Hexagonal SbIn2As3 from first principles

This crystal was derived from SbGa2As3 (P-6m2; itself a randomly generated crystal) by replacing Ga by In.

Structure relaxed by LDA in the program VASP. Relaxed separately: the machine-learned potential PET-OMat-S.

Computing times, on virtual CPUs of a shared server
Method | k-points | One run
LDA (VASP) | 12×12×4 | 2.1 min on 1 CPU
PET-OMat-S | n/a | under 1 s on 1 CPU
One run is the wall time to compute the 6-atom cell from scratch, at fixed geometry with those k-points, plus any analysis of its bands, orbitals and charges, which differs between methods.

The density of states is a broadened average over interpolated bands, and can be 20% or more from the value at the Fermi level itself.

data_SbIn2As3
_symmetry_space_group_name_H-M 'P-6m2'
_symmetry_Int_Tables_number 187
_cell_length_a 3.887
_cell_length_b 3.887
_cell_length_c 10.508
_cell_angle_alpha 90
_cell_angle_beta 90
_cell_angle_gamma 120
loop_
_atom_site_label
_atom_site_fract_x
_atom_site_fract_y
_atom_site_fract_z
In1 0.6667 0.3333 0.1593
As1 0 0 0
As2 0.3333 0.6667 0.3253
Sb1 0.6667 0.3333 0.5

At 0 K, PET-OMat-S finds it unstable, with imaginary vibration in a supercell of 24 atoms (down to 30i cm⁻¹). In LDA it is unstable against its elements.

Formation energy (eV/atom): LDA gives 0.044, PET-OMat-S gives 0.070
Volume per atom (Å³): LDA gives 22.91, PET-OMat-S gives 24.71
Bulk modulus (GPa): PET-OMat-S gives 58
Density of states at E_F (states/eV per atom): LDA gives 0.45

It has no band gap in LDA.